Relaxed crystal structures

PbLu2Se4 (Pnma), relaxed in r2SCAN+rVV10:
{"group": "Pnma", "cell": {"a": 12.559, "b": 4.021, "c": 14.565}, "sites": [["Pb", "4c", 0.254, 0.25, 0.1732], ["Lu", "4c", 0.0574, 0.25, 0.3856], ["Lu", "4c", 0.0873, 0.25, 0.9081], ["Se", "4c", 0.0922, 0.25, 0.573], ["Se", "4c", 0.2977, 0.25, 0.8357], ["Se", "4c", 0.3748, 0.25, 0.5364], ["Se", "4c", 0.4599, 0.25, 0.284]]}

SrLu2O4 (Pnma), relaxed in r2SCAN+rVV10:
{"group": "Pnma", "cell": {"a": 9.912, "b": 3.322, "c": 11.69}, "sites": [["Sr", "4c", 0.2468, 0.25, 0.1509], ["Lu", "4c", 0.0751, 0.25, 0.3886], ["Lu", "4c", 0.0781, 0.25, 0.891], ["O", "4c", 0.0754, 0.25, 0.5767], ["O", "4c", 0.2895, 0.25, 0.8298], ["O", "4c", 0.3766, 0.25, 0.5205], ["O", "4c", 0.4826, 0.25, 0.2831]]}

CaLu2O4 (Pnma), relaxed in r2SCAN+rVV10:
{"group": "Pnma", "cell": {"a": 9.623, "b": 3.279, "c": 11.503}, "sites": [["Ca", "4c", 0.2473, 0.25, 0.1493], ["Lu", "4c", 0.0813, 0.25, 0.3884], ["Lu", "4c", 0.0754, 0.25, 0.8889], ["O", "4c", 0.0769, 0.25, 0.5809], ["O", "4c", 0.2851, 0.25, 0.8171], ["O", "4c", 0.3666, 0.25, 0.5202], ["O", "4c", 0.4932, 0.25, 0.2855]]}

SrLuInO4 (Pnma), relaxed in r2SCAN+rVV10:
{"group": "Pnma", "cell": {"a": 9.807, "b": 3.297, "c": 11.617}, "sites": [["Sr", "4c", 0.2473, 0.25, 0.1515], ["Lu", "4c", 0.0777, 0.25, 0.3893], ["In", "4c", 0.0763, 0.25, 0.8925], ["O", "4c", 0.0744, 0.25, 0.5777], ["O", "4c", 0.286, 0.25, 0.8299], ["O", "4c", 0.3754, 0.25, 0.5185], ["O", "4c", 0.4843, 0.25, 0.2843]]}

BaLuInO4 (Pnma), relaxed in r2SCAN+rVV10:
{"group": "Pnma", "cell": {"a": 10.224, "b": 3.346, "c": 11.769}, "sites": [["Ba", "4c", 0.2458, 0.25, 0.151], ["In", "4c", 0.069, 0.25, 0.3903], ["Lu", "4c", 0.0792, 0.25, 0.8924], ["O", "4c", 0.073, 0.25, 0.5735], ["O", "4c", 0.2942, 0.25, 0.8478], ["O", "4c", 0.3875, 0.25, 0.5175], ["O", "4c", 0.4811, 0.25, 0.281]]}

NaLuSnO4 (Pnma), relaxed in r2SCAN+rVV10:
{"group": "Pnma", "cell": {"a": 9.742, "b": 3.218, "c": 11.398}, "sites": [["Na", "4c", 0.2379, 0.25, 0.1423], ["Sn", "4c", 0.0578, 0.25, 0.3849], ["Lu", "4c", 0.0847, 0.25, 0.896], ["O", "4c", 0.0794, 0.25, 0.5661], ["O", "4c", 0.313, 0.25, 0.8474], ["O", "4c", 0.3812, 0.25, 0.5214], ["O", "4c", 0.4662, 0.25, 0.2714]]}

KLuSnO4 (Pnma), relaxed in r2SCAN:
{"group": "Pnma", "cell": {"a": 10.175, "b": 3.26, "c": 11.625}, "sites": [["K", "4c", 0.241, 0.25, 0.1503], ["Sn", "4c", 0.062, 0.25, 0.3879], ["Lu", "4c", 0.0783, 0.25, 0.8949], ["O", "4c", 0.0687, 0.25, 0.5676], ["O", "4c", 0.3095, 0.25, 0.8598], ["O", "4c", 0.3901, 0.25, 0.5128], ["O", "4c", 0.481, 0.25, 0.271]]}

KLuSnO4 (Pnma), relaxed in r2SCAN+rVV10:
{"group": "Pnma", "cell": {"a": 10.112, "b": 3.251, "c": 11.588}, "sites": [["K", "4c", 0.2408, 0.25, 0.1509], ["Sn", "4c", 0.0623, 0.25, 0.3879], ["Lu", "4c", 0.0787, 0.25, 0.8948], ["O", "4c", 0.0694, 0.25, 0.5677], ["O", "4c", 0.3088, 0.25, 0.859], ["O", "4c", 0.3891, 0.25, 0.5131], ["O", "4c", 0.4809, 0.25, 0.2711]]}

RbLuSnO4 (Pnma), relaxed in r2SCAN:
{"group": "Pnma", "cell": {"a": 10.302, "b": 3.276, "c": 11.879}, "sites": [["Rb", "4c", 0.2496, 0.25, 0.1563], ["Lu", "4c", 0.0751, 0.25, 0.396], ["Sn", "4c", 0.0782, 0.25, 0.897], ["O", "4c", 0.057, 0.25, 0.5774], ["O", "4c", 0.2734, 0.25, 0.8659], ["O", "4c", 0.3984, 0.25, 0.5132], ["O", "4c", 0.4772, 0.25, 0.2949]]}

CaLuO(BO3) (Pnma), relaxed in r2SCAN+rVV10:
{"group": "Pnma", "cell": {"a": 10.374, "b": 3.493, "c": 9.42}, "sites": [["Lu", "4c", 0.1087, 0.25, 0.588], ["Ca", "4c", 0.0852, 0.25, 0.1617], ["B", "4c", 0.2027, 0.25, 0.868], ["O", "4c", 0.069, 0.25, 0.8587], ["O", "4c", 0.2735, 0.25, 0.7437], ["O", "4c", 0.2603, 0.25, -0.0006], ["O", "4c", 1.0095, 0.25, 0.383]]}

LuCdO(BO3) (Pnma), relaxed in r2SCAN:
{"group": "Pnma", "cell": {"a": 10.239, "b": 3.52, "c": 9.493}, "sites": [["Lu", "4c", 0.1104, 0.25, 0.5912], ["Cd", "4c", 0.087, 0.25, 0.17], ["B", "4c", 0.195, 0.25, 0.8708], ["O", "4c", 0.0613, 0.25, 0.8496], ["O", "4c", 0.2719, 0.25, 0.7513], ["O", "4c", 0.2476, 0.25, 0.0048], ["O", "4c", 0.0086, 0.25, 0.387]]}

TlSrLuO4 (Pnma), relaxed in r2SCAN+rVV10:
{"group": "Pnma", "cell": {"a": 9.942, "b": 3.354, "c": 11.776}, "sites": [["Sr", "4c", 0.247, 0.25, 0.1531], ["Lu", "4c", 0.0751, 0.25, 0.3909], ["Tl", "4c", 0.0798, 0.25, 0.8913], ["O", "4c", 0.0743, 0.25, 0.5766], ["O", "4c", 0.296, 0.25, 0.8267], ["O", "4c", 0.369, 0.25, 0.5226], ["O", "4c", 0.4811, 0.25, 0.2787]]}

KLuSnO4 (Pmc21), relaxed in r2SCAN+rVV10:
{"group": "Pmc2_1", "cell": {"a": 3.247, "b": 11.591, "c": 10.028}, "sites": [["K", "2a", 0, 0.8962, 0.246], ["K", "2b", 0.5, 0.597, 0.7542], ["Lu", "2a", 0, 0.1375, 0.0744], ["Lu", "2a", 0, 0.6427, 0.0756], ["Sn", "2b", 0.5, 0.3615, 0.9358], ["Sn", "2b", 0.5, 0.8569, 0.9155], ["O", "2a", 0, 0.3318, 0.0658], ["O", "2b", 0.5, 0.1845, 0.934], ["O", "2a", 0, 0.6104, 0.2984], ["O", "2b", 0.5, 0.9034, 0.717], ["O", "2a", 0, 0.2556, 0.3772], ["O", "2b", 0.5, 0.2316, 0.5959], ["O", "2a", 0, 0.0354, 0.4722], ["O", "2b", 0.5, 0.4712, 0.5062]]}

KLuSnO4 (Pmmn), relaxed in r2SCAN+rVV10:
{"group": "Pmmn", "origin": 2, "cell": {"a": 6.46, "b": 12.78, "c": 5.636}, "sites": [["K", "2a", 0.25, 0.25, 1.0091], ["K", "2b", 0.25, 0.75, 0.3609], ["Lu", "4e", 0.25, 0.9872, -0.0042], ["Sn", "4d", 0, 0, 0.5], ["O", "4e", 0.25, 0.0799, 0.3402], ["O", "4e", 0.25, 0.9132, 0.6435], ["O", "8g", 0.0074, 0.0846, 0.8163]]}

KLuSnO4 (P21/c), relaxed in r2SCAN+rVV10:
{"group": "P2_1/c", "cell": {"a": 6.534, "b": 11.562, "c": 9.994, "beta": 90.16}, "sites": [["K", "4e", 0.1242, 0.149, 0.2467], ["K", "4e", 0.6298, 0.151, 0.2446], ["Lu", "4e", 0.122, 0.386, 0.0717], ["Sn", "4e", 0.6254, 0.3905, 0.0677], ["Sn", "4e", 0.1267, 0.896, 0.0763], ["Lu", "4e", 0.622, 0.8895, 0.0825], ["O", "4e", 0.138, 0.5735, 0.0603], ["O", "4e", 0.6135, 0.5736, 0.0704], ["O", "4e", 0.1382, 0.8575, 0.2849], ["O", "4e", 0.6058, 0.8493, 0.2995], ["O", "4e", 0.1141, 0.5142, 0.3886], ["O", "4e", 0.6362, 0.5097, 0.3926], ["O", "4e", 0.107, 0.2846, 0.4724], ["O", "4e", 0.6378, 0.2804, 0.488]]}
